Relaxed structures: P63/mmc AuSn(10-10) on Pmc21 InGaN2(010) [wurtzite (10-10)]

3 cells of AuSn(10-10) on 4 of InGaN2(010), with [0001] along [001]; the film is strained by +2.8% and −2.4% in the plane and −0.7% along its normal. The learned potential PET-MAD placed the film on the substrate, for up to three pairs of terminations. DFT then relaxed up to 6 Å on each side of the interface, with the rest of the substrate held and the rest of the film rigid, and the same atoms of each slab alone.

The strained slab of P63/mmc AuSn(10-10) alone (24 Au and 24 Sn atoms), relaxed in r2SCAN+rVV10:
48
Lattice="0 5.4497 0 -13.3645 0 0 0 0 26.88" pbc="T T F"
Sn -11.121 4.82 6.869
Sn -6.666 4.82 6.87
Sn -2.211 4.82 6.869
Au -13.349 0.737 7.968
Au -8.893 0.738 7.969
Au -4.439 0.738 7.969
Au -13.348 3.452 7.969
Au -8.894 3.452 7.97
Au -4.438 3.452 7.969
Sn -11.122 2.094 9.004
Sn -6.667 2.095 9.004
Sn -2.212 2.095 9.004
Sn -13.357 4.82 10.455
Sn -8.902 4.82 10.456
Sn -4.447 4.82 10.456
Au -11.13 0.744 11.582
Au -6.675 0.744 11.582
Au -2.219 0.744 11.582
Au -11.129 3.446 11.581
Au -6.675 3.447 11.581
Au -2.22 3.446 11.581
Sn -13.357 2.096 12.775
Sn -8.902 2.096 12.775
Sn -4.448 2.096 12.775
Sn -11.13 4.82 14.085
Sn -6.675 4.82 14.085
Sn -2.22 4.82 14.085
Au -13.357 0.733 15.294
Au -8.902 0.733 15.294
Au -4.448 0.733 15.294
Au -13.357 3.458 15.294
Au -8.902 3.458 15.294
Au -4.447 3.458 15.294
Sn -11.129 2.096 16.397
Sn -6.675 2.096 16.397
Sn -2.22 2.096 16.397
Sn -13.343 4.82 17.863
Sn -8.888 4.82 17.863
Sn -4.433 4.82 17.863
Au -11.116 0.726 18.919
Au -6.661 0.726 18.919
Au -2.206 0.726 18.919
Au -11.114 3.463 18.927
Au -6.659 3.463 18.927
Au -2.204 3.463 18.927
Sn -13.342 2.092 20.032
Sn -8.887 2.092 20.032
Sn -4.432 2.092 20.032

The interface (24 Au, 32 Ga, 32 In, 64 N and 24 Sn atoms), relaxed in r2SCAN+rVV10:
176
Lattice="0 5.4497 0 -13.3645 0 0 0 0 50.4" pbc="T T F"
N -11.694 3.511 6.896
N -8.353 3.511 6.896
N -5.012 3.511 6.896
N -1.671 3.511 6.896
Ga -11.697 5.277 7.262
Ga -8.356 5.277 7.262
Ga -5.015 5.277 7.262
Ga -1.674 5.277 7.262
N -10.026 0.595 7.845
N -6.685 0.595 7.845
N -3.344 0.595 7.845
N -0.003 0.595 7.845
In -10.023 2.744 7.844
In -6.681 2.744 7.844
In -3.34 2.744 7.844
In 0.001 2.744 7.844
N -10.025 3.261 10.007
N -6.684 3.261 10.007
N -3.343 3.261 10.007
N -0.002 3.261 10.007
In -10.026 5.421 9.997
In -6.685 5.421 9.997
In -3.344 5.421 9.997
In -0.003 5.421 9.997
Ga -11.695 2.728 10.909
Ga -8.354 2.728 10.909
Ga -5.013 2.728 10.909
Ga -1.671 2.728 10.909
N -11.696 0.78 11.02
N -8.355 0.78 11.02
N -5.014 0.78 11.02
N -1.673 0.78 11.02
N -11.694 3.499 12.698
N -8.353 3.499 12.698
N -5.012 3.499 12.698
N -1.671 3.499 12.698
Ga -11.694 5.442 12.797
Ga -8.353 5.442 12.797
Ga -5.012 5.442 12.797
Ga -1.671 5.442 12.797
N -10.023 0.553 13.706
N -6.682 0.553 13.706
N -3.341 0.553 13.706
N 0 0.553 13.706
In -10.023 2.724 13.772
In -6.682 2.724 13.772
In -3.341 2.724 13.772
In 0 2.724 13.772
In -10.023 5.449 15.796
In -6.682 5.449 15.796
In -3.341 5.449 15.796
In 0 5.449 15.796
N -10.023 3.278 15.862
N -6.682 3.278 15.862
N -3.341 3.278 15.862
N 0 3.278 15.862
Ga -11.694 2.717 16.77
Ga -8.353 2.717 16.77
Ga -5.012 2.717 16.77
Ga -1.671 2.717 16.77
N -11.694 0.774 16.869
N -8.353 0.774 16.869
N -5.012 0.774 16.869
N -1.671 0.774 16.869
N -11.694 3.499 18.547
N -8.353 3.499 18.547
N -5.012 3.499 18.547
N -1.671 3.499 18.547
Ga -11.694 5.442 18.646
Ga -8.353 5.442 18.646
Ga -5.012 5.442 18.646
Ga -1.671 5.442 18.646
N -10.023 0.553 19.555
N -6.682 0.553 19.555
N -3.341 0.553 19.555
N 0 0.553 19.555
In -10.023 2.724 19.62
In -6.682 2.724 19.62
In -3.341 2.724 19.62
In 0 2.724 19.62
In -10.023 5.449 21.644
In -6.682 5.449 21.644
In -3.341 5.449 21.644
In 0 5.449 21.644
N -10.023 3.278 21.71
N -6.682 3.278 21.71
N -3.341 3.278 21.71
N 0 3.278 21.71
Ga -11.694 2.717 22.619
Ga -8.353 2.717 22.619
Ga -5.012 2.717 22.619
Ga -1.671 2.717 22.619
N -11.694 0.774 22.718
N -8.353 0.774 22.718
N -5.012 0.774 22.718
N -1.671 0.774 22.718
N -11.694 3.5 24.396
N -8.353 3.502 24.408
N -5.011 3.5 24.395
N -1.67 3.499 24.39
Ga -11.705 5.442 24.484
Ga -8.352 5.447 24.471
Ga -5 5.442 24.484
Ga -1.67 5.441 24.504
N -10.028 0.574 25.34
N -6.677 0.574 25.34
N -13.363 0.543 25.427
N -3.343 0.543 25.427
In -10.028 2.736 25.491
In -6.677 2.736 25.49
In -3.34 2.715 25.457
In -0.001 2.716 25.458
In -9.977 0.029 27.401
In -6.727 0.029 27.401
In -13.326 5.444 27.529
In -3.378 5.443 27.529
N -10.057 3.321 27.613
N -6.646 3.321 27.612
N -3.329 3.266 27.554
N -0.011 3.267 27.556
N -8.352 0.855 28.422
Ga -11.727 2.707 28.524
Ga -8.351 2.741 28.489
Ga -4.978 2.706 28.524
Ga -1.671 2.709 28.484
N -11.618 0.779 28.552
N -5.086 0.777 28.553
N -1.67 0.778 28.583
Sn -1.667 5.102 30.432
Sn -10.936 5.261 30.372
Sn -5.765 5.254 30.372
Au -12.806 3.407 30.833
Au -3.889 3.405 30.828
Au -8.351 0.769 30.854
Au -8.343 3.503 30.994
Au -12.953 0.859 31.857
Au -3.747 0.855 31.854
Sn -10.51 2.22 32.485
Sn -6.187 2.214 32.485
Sn -1.669 2.443 32.579
Sn -8.351 4.974 33.553
Sn -12.77 4.724 34.002
Sn -3.934 4.725 34.003
Au -10.507 0.737 34.95
Au -6.194 0.738 34.954
Au -1.669 0.756 34.983
Au -10.524 3.462 35.1
Au -6.183 3.462 35.095
Au -1.671 3.472 35.168
Sn -12.807 2.085 36.258
Sn -8.352 2.085 36.258
Sn -3.898 2.085 36.258
Sn -10.58 4.81 37.569
Sn -6.125 4.81 37.569
Sn -1.67 4.81 37.569
Au -12.807 0.723 38.777
Au -8.352 0.723 38.777
Au -3.898 0.723 38.777
Au -12.807 3.448 38.777
Au -8.352 3.448 38.777
Au -3.897 3.448 38.777
Sn -10.579 2.086 39.881
Sn -6.124 2.086 39.881
Sn -1.67 2.086 39.881
Sn -12.793 4.81 41.347
Sn -8.338 4.81 41.347
Sn -3.883 4.81 41.347
Au -10.566 0.716 42.402
Au -6.111 0.716 42.402
Au -1.656 0.716 42.402
Au -10.564 3.453 42.41
Au -6.109 3.453 42.41
Au -1.654 3.453 42.41
Sn -12.792 2.082 43.515
Sn -8.337 2.082 43.515
Sn -3.882 2.082 43.515
